Relaxed structures from a DFT study of these cases:
- a Si dangling bond (backed by three Si, a centre of the Pb family) with added F near the interface of SiO2 on Si(110)
- a Si dangling bond (backed by three Si, a centre of the Pb family) near the interface of SiO2 on Si(110)

They can include metastable forms and reference structures, such as a clean host or a free molecule. Learned potentials proposed many of the starting structures, and made any amorphous part.

A periodic cell (FH5O73Si152), relaxed in r2SCAN:
231
Lattice="10.8886 0 0 0 11.5491 0 -0.1241 0.8352 31.0585" pbc="T T T"
O 7.269 8.929 0.034
Si 1.475 4.043 0.545
Si 1.498 0.321 0.563
Si 7.95 2.163 0.646
Si 7.895 6.018 0.645
Si 6.291 7.721 0.562
Si 1.426 7.853 0.649
Si 8.177 10.14 0.629
Si 2.821 5.966 0.666
Si 2.674 9.85 0.739
Si 2.905 2.187 0.775
Si 6.662 4.074 0.846
Si 6.624 0.277 0.864
Si 9.499 2.175 2.445
Si 10.877 4.103 2.433
Si 9.467 6.029 2.44
Si 0.002 0.264 2.457
Si 10.871 7.922 2.532
Si 9.528 9.865 2.541
Si 4.013 6.001 2.69
Si 5.299 7.971 2.656
Si 3.939 9.879 2.721
Si 5.318 0.231 2.768
Si 4.032 2.187 2.797
Si 5.377 4.098 2.771
Si 8.161 2.174 4.445
Si 8.152 6.032 4.443
Si 1.262 0.264 4.489
Si 1.251 4.11 4.468
Si 1.269 7.939 4.525
Si 6.779 7.958 4.49
Si 8.161 9.873 4.487
Si 6.801 0.246 4.566
Si 2.602 2.189 4.611
Si 6.812 4.103 4.586
Si 2.622 6.018 4.561
Si 2.594 9.881 4.604
Si 10.822 0.255 6.436
Si 9.47 2.178 6.414
Si 10.816 4.111 6.418
Si 4.041 6.028 6.447
Si 9.463 6.037 6.415
Si 5.407 7.957 6.43
Si 9.472 9.873 6.446
Si 5.404 0.257 6.468
Si 4.033 2.184 6.482
Si 5.41 4.103 6.479
Si 10.827 7.949 6.463
Si 4.033 9.88 6.472
Si 8.113 2.183 8.35
Si 1.316 4.111 8.342
Si 8.107 6.037 8.348
Si 1.319 0.255 8.361
Si 6.752 0.257 8.394
Si 2.678 2.184 8.397
Si 6.754 4.107 8.403
Si 2.688 6.033 8.376
Si 1.324 7.955 8.379
Si 6.745 7.96 8.38
Si 2.686 9.881 8.404
Si 8.112 9.88 8.372
Si 4.035 2.184 10.322
Si 9.488 2.183 10.268
Si 5.398 4.11 10.326
Si 10.845 4.115 10.271
Si 4.042 6.037 10.307
Si 9.482 6.041 10.267
Si -0.033 7.959 10.309
Si 5.403 7.963 10.327
Si 4.038 9.883 10.339
Si 9.49 9.879 10.29
Si -0.039 11.805 10.294
Si 5.398 11.808 10.319
Si 2.666 2.186 12.234
Si 8.13 2.183 12.197
Si 1.317 4.122 12.202
Si 6.773 4.113 12.238
Si 2.687 6.043 12.228
Si 8.131 6.043 12.197
Si 8.146 9.884 12.223
Si 1.315 11.802 12.236
Si 6.775 11.8 12.227
Si 1.322 7.965 12.253
Si 6.77 7.973 12.263
Si 2.686 9.887 12.273
Si 4.059 2.172 14.129
Si 9.511 2.182 14.101
Si -0.036 4.115 14.127
Si 4.076 6.059 14.136
Si 9.489 6.052 14.115
Si 5.411 11.811 14.147
Si 5.405 4.102 14.16
Si -0.029 7.966 14.192
Si 5.411 7.986 14.213
Si 4.028 9.894 14.226
Si 9.489 9.88 14.164
Si -0.031 11.805 14.174
Si 8.205 2.189 16.035
Si 1.453 4.1 15.96
Si 8.069 6.048 15.984
Si 2.714 6.058 16.036
Si 2.764 2.157 16.075
Si 6.782 4.088 16.07
Si 8.08 9.897 16.056
Si 1.314 11.84 16.125
Si 6.778 11.843 16.058
Si 1.298 7.96 16.16
Si 6.7 7.983 16.206
Si 2.666 9.892 16.186
Si 9.502 5.941 17.801
Si 9.629 2.321 17.94
Si 0.167 4.186 17.86
Si 4.117 2.177 18.02
Si 5.455 4.106 18.032
Si 4.027 5.979 17.98
Si 10.692 7.956 18.02
Si 9.423 9.951 17.963
Si 5.453 11.791 18.003
Si -0.047 11.815 18.078
Si 5.276 7.935 18.188
Si 3.984 9.972 18.177
O 8.58 2.768 19.137
O 8.565 5.53 19.103
H 3.21 2.178 19.208
O 0.99 4.329 19.299
O 3.084 5.937 19.327
O 8.515 10.056 19.343
O 6.433 11.707 19.325
O 6.366 4.133 19.419
O 0.856 11.606 19.445
O 6.049 7.668 19.641
O 3.132 10.294 19.567
Si 7.958 4.154 19.712
Si 1.898 5.313 20.22
Si 7.435 10.841 20.248
Si 0.292 7.915 20.313
Si 1.776 10.661 20.396
O 1.032 6.547 20.808
O 1.073 9.258 20.785
H 9.85 7.944 20.947
O 6.658 9.719 21.116
Si 6.095 8.204 21.162
O 8.352 4.167 21.253
O 8.121 11.885 21.27
O 2.504 4.472 21.447
O 1.987 11.45 21.784
O 4.628 8.267 21.861
O 6.98 7.234 22.134
O 4.983 3.992 22.323
O 3.156 2.085 22.416
Si 3.393 3.683 22.517
O 6.66 2.042 22.738
Si 8.781 4.637 22.718
Si 7.745 0.853 22.757
O 9.212 6.204 22.818
Si 2.135 0.969 22.993
O 10.021 3.752 23.233
Si 6.131 3.44 23.342
Si 8.111 7.296 23.313
O 0.764 1.707 23.444
O 9.087 1.299 23.503
Si 4.47 8.377 23.473
O 8.431 8.889 23.494
O 7.412 4.404 23.571
O 7.059 11.2 23.559
Si 10.253 2.312 23.947
O 3.216 9.289 23.876
O 2.993 4.093 24.042
O 4.174 6.895 24.072
O 5.841 8.985 24.104
Si 7.259 9.767 24.235
O 2.726 11.784 24.317
O 5.407 3.304 24.792
H 0.412 9.253 24.824
O 0.839 10.111 24.813
O 7.836 6.854 24.869
Si 2.445 10.289 24.894
Si 3.964 3.824 25.321
O 10.13 2.533 25.552
Si 3.654 6.709 25.6
O 2.049 6.968 25.699
O 7.633 10.029 25.787
O 10.322 7.131 25.887
O 9.074 4.873 26.134
O 4.052 5.231 26.121
Si 8.838 6.472 26.087
H 6.492 0.728 26.233
O 3.357 2.682 26.263
O 2.986 10.045 26.414
O 4.41 7.828 26.468
Si 9.479 3.423 26.733
Si 0.815 7.044 26.738
Si 6.777 10.966 26.818
Si 4.153 9.24 27.216
O 5.427 10.191 27.168
O 8.155 2.773 27.419
O 1.502 1.284 27.495
O 8.212 7.06 27.457
Si 2.736 2.298 27.685
O 0.873 5.791 27.73
O 0.944 8.349 27.668
O 10.522 3.561 27.964
O 7.558 11.145 28.221
O 10.005 12.109 28.176
O 2.22 3.643 28.436
O 3.808 1.511 28.606
Si 0.822 4.442 28.593
O 9.652 9.55 28.581
O 7.499 4.948 28.707
Si 0.651 12.146 28.672
Si 7.49 3.352 28.781
Si 7.495 6.544 28.806
O 3.952 8.816 28.777
Si 9.014 11.019 28.849
O 5.941 2.926 28.863
O 5.969 7.094 28.897
Si 0.328 9.223 28.861
O 1.149 10.622 28.932
Si 4.832 2.108 29.695
Si 4.819 7.855 29.783
O 0.769 1.382 30.091
O 8.313 2.881 30.11
O 8.346 6.957 30.134
O 0.552 4.783 30.151
O 0.452 8.504 30.301
O 3.725 6.813 30.418
O 9.053 11.329 30.443
O 5.576 0.968 30.552
F 3.673 10.655 30.64
O 3.985 3.057 30.7
H 5.604 4.96 30.754

A periodic cell (FH5O73Si152), relaxed in r2SCAN:
231
Lattice="10.8886 0 0 0 11.5491 0 -0.1241 0.8352 31.0585" pbc="T T T"
O 7.161 10.82 0.099
Si 1.504 0.368 0.624
Si 6.261 0.534 0.596
Si 7.878 2.226 0.631
Si 1.447 4.148 0.553
Si 1.474 7.912 0.61
Si 8.196 9.69 0.633
Si 2.867 6.043 0.677
Si 7.983 6.067 0.651
Si 2.72 9.918 0.731
Si 2.854 2.303 0.791
Si 6.667 4.185 0.857
Si 6.681 7.95 0.88
Si 9.46 2.223 2.429
Si 10.873 4.144 2.45
Si 0 0.339 2.486
Si 9.521 6.083 2.457
Si 0.003 8.007 2.5
Si 9.528 9.953 2.556
Si 5.281 0.29 2.689
Si 4.056 6.059 2.701
Si 3.974 9.894 2.718
Si 4.007 2.253 2.805
Si 5.388 4.145 2.785
Si 5.372 8.008 2.785
Si 8.159 2.213 4.445
Si 1.272 0.308 4.506
Si 6.784 0.292 4.501
Si 1.259 4.15 4.478
Si 8.176 6.073 4.456
Si 1.275 7.987 4.507
Si 8.166 9.928 4.503
Si 2.608 2.236 4.636
Si 6.826 4.147 4.595
Si 2.629 6.065 4.55
Si 6.818 7.996 4.601
Si 2.609 9.917 4.594
Si 5.412 0.292 6.436
Si 9.477 2.211 6.413
Si 10.825 4.145 6.428
Si 9.479 6.071 6.428
Si 10.836 0.293 6.452
Si 4.046 2.221 6.493
Si 5.418 4.145 6.484
Si 4.039 6.064 6.452
Si 5.409 7.991 6.489
Si 10.834 7.991 6.452
Si 4.039 9.919 6.472
Si 9.481 9.92 6.457
Si 8.118 2.212 8.347
Si 1.329 0.288 8.374
Si 6.756 0.287 8.375
Si 2.689 2.214 8.407
Si 1.322 4.137 8.352
Si 6.761 4.139 8.408
Si 2.688 6.062 8.38
Si 8.116 6.068 8.359
Si 1.328 7.988 8.373
Si 6.753 7.989 8.419
Si 2.692 9.912 8.406
Si 8.117 9.912 8.38
Si -0.036 0.281 10.299
Si 5.404 0.282 10.309
Si 4.043 2.208 10.33
Si 9.489 2.206 10.27
Si -0.04 4.136 10.279
Si 5.403 4.135 10.33
Si 4.044 6.06 10.312
Si 9.49 6.064 10.277
Si -0.029 7.984 10.307
Si 4.044 9.907 10.341
Si 9.494 9.905 10.296
Si 5.406 7.985 10.351
Si 2.67 2.203 12.239
Si 8.131 2.201 12.198
Si 1.319 4.137 12.211
Si 6.776 4.132 12.241
Si 2.687 6.059 12.233
Si 8.137 6.06 12.208
Si 8.148 9.901 12.228
Si 1.318 11.82 12.237
Si 6.777 11.816 12.224
Si 1.324 7.983 12.253
Si 6.774 7.988 12.277
Si 2.689 9.905 12.274
Si 4.061 2.184 14.133
Si 9.512 2.194 14.101
Si -0.033 4.124 14.138
Si 4.073 6.069 14.142
Si 9.493 6.061 14.128
Si 5.413 11.823 14.147
Si 5.404 4.114 14.16
Si -0.027 7.978 14.193
Si 5.41 7.994 14.215
Si 4.031 9.905 14.226
Si 9.49 9.892 14.167
Si -0.031 11.817 14.169
Si 8.206 2.198 16.035
Si 1.451 4.103 15.976
Si 8.073 6.047 16
Si 2.71 6.062 16.044
Si 2.766 2.161 16.078
Si 6.779 4.092 16.068
Si 8.073 9.901 16.055
Si 1.317 11.846 16.112
Si 6.779 11.851 16.062
Si 1.296 7.965 16.161
Si 6.701 7.982 16.199
Si 2.666 9.897 16.183
Si 9.502 5.928 17.825
Si 9.629 2.323 17.941
Si 0.179 4.182 17.891
Si 4.117 2.173 18.024
Si 5.451 4.104 18.027
Si 4.022 5.975 17.988
Si 10.681 7.953 18.014
Si 9.416 9.95 17.957
Si -0.056 11.813 18.049
Si 5.458 11.79 18.012
Si 5.28 7.93 18.169
Si 3.989 9.968 18.17
O 8.573 2.753 19.139
O 8.58 5.51 19.138
H 3.21 2.18 19.212
O 1.007 4.317 19.331
O 3.098 5.923 19.349
O 8.528 10.065 19.348
O 6.435 11.698 19.338
O 6.36 4.129 19.413
O 0.855 11.6 19.407
O 6.092 7.656 19.597
O 3.125 10.278 19.554
Si 7.948 4.133 19.723
Si 1.906 5.318 20.249
Si 0.275 7.912 20.302
Si 7.437 10.829 20.258
Si 1.761 10.652 20.364
O 1.026 6.555 20.803
O 1.052 9.258 20.765
H 9.834 7.936 20.94
Si 6.113 8.169 21.126
O 6.663 9.691 21.109
O 8.301 4.113 21.275
O 8.114 11.859 21.302
O 2.504 4.528 21.517
O 1.952 11.451 21.744
O 4.631 8.214 21.794
O 6.986 7.185 22.095
O 3.105 2.093 22.343
O 4.967 3.972 22.39
Si 3.373 3.674 22.556
Si 8.753 4.587 22.732
Si 7.73 0.818 22.79
O 6.642 2.004 22.762
O 9.206 6.15 22.794
Si 2.107 0.972 22.942
O 9.998 3.711 23.242
Si 8.119 7.259 23.273
Si 6.115 3.39 23.391
Si 4.462 8.319 23.403
O 8.428 8.856 23.423
O 0.741 1.681 23.45
O 9.064 1.266 23.555
O 7.398 4.358 23.613
O 7.043 11.163 23.589
O 3.208 9.242 23.79
Si 10.236 2.282 23.973
O 4.168 6.828 23.989
O 5.833 8.922 24.041
O 2.973 3.972 24.111
Si 7.25 9.699 24.195
O 2.744 11.772 24.233
H 0.383 9.258 24.715
O 0.826 10.108 24.668
O 5.395 3.204 24.839
O 7.863 6.844 24.84
Si 2.431 10.274 24.772
Si 3.962 3.736 25.388
Si 3.645 6.634 25.514
O 10.13 2.527 25.58
O 2.027 6.804 25.569
O 7.649 9.876 25.75
O 10.325 7.173 25.918
O 9.108 4.889 26.145
O 4.093 5.192 26.097
Si 8.845 6.486 26.084
O 2.946 10.062 26.297
O 3.373 2.648 26.41
O 4.342 7.811 26.358
H 6.789 12.184 26.44
Si 0.864 6.983 26.673
Si 9.475 3.432 26.752
Si 6.856 10.782 26.849
O 5.387 10.181 27.019
Si 4.099 9.239 27.079
O 8.138 2.792 27.422
O 8.153 7.051 27.428
O 1.447 1.295 27.625
O 1.24 8.258 27.587
O 0.841 5.745 27.681
Si 2.713 2.281 27.83
O 10.485 3.547 28.015
O 9.895 9.306 28.285
O 7.595 10.643 28.284
O 9.922 11.916 28.384
O 2.177 3.648 28.524
Si 0.782 4.453 28.623
O 3.857 8.847 28.633
O 7.423 4.956 28.709
O 3.766 1.546 28.824
Si 7.475 3.358 28.791
Si 7.43 6.553 28.779
O 5.906 7.104 28.842
Si 0.546 9.117 28.752
Si 9.087 10.592 28.842
Si 0.603 12.074 28.763
O 5.945 2.855 28.898
O 1.23 10.581 28.908
Si 4.752 7.934 29.629
Si 4.825 2.205 29.883
O 8.325 2.939 30.121
O 8.289 7.009 30.093
O 0.681 1.3 30.185
O 0.513 4.879 30.163
O 0.615 8.433 30.215
O 3.743 6.929 30.412
O 9.14 10.427 30.458
F 3.692 10.896 30.611
O 3.936 3.293 30.72
O 5.502 8.898 30.678
H 5.609 5.107 30.767
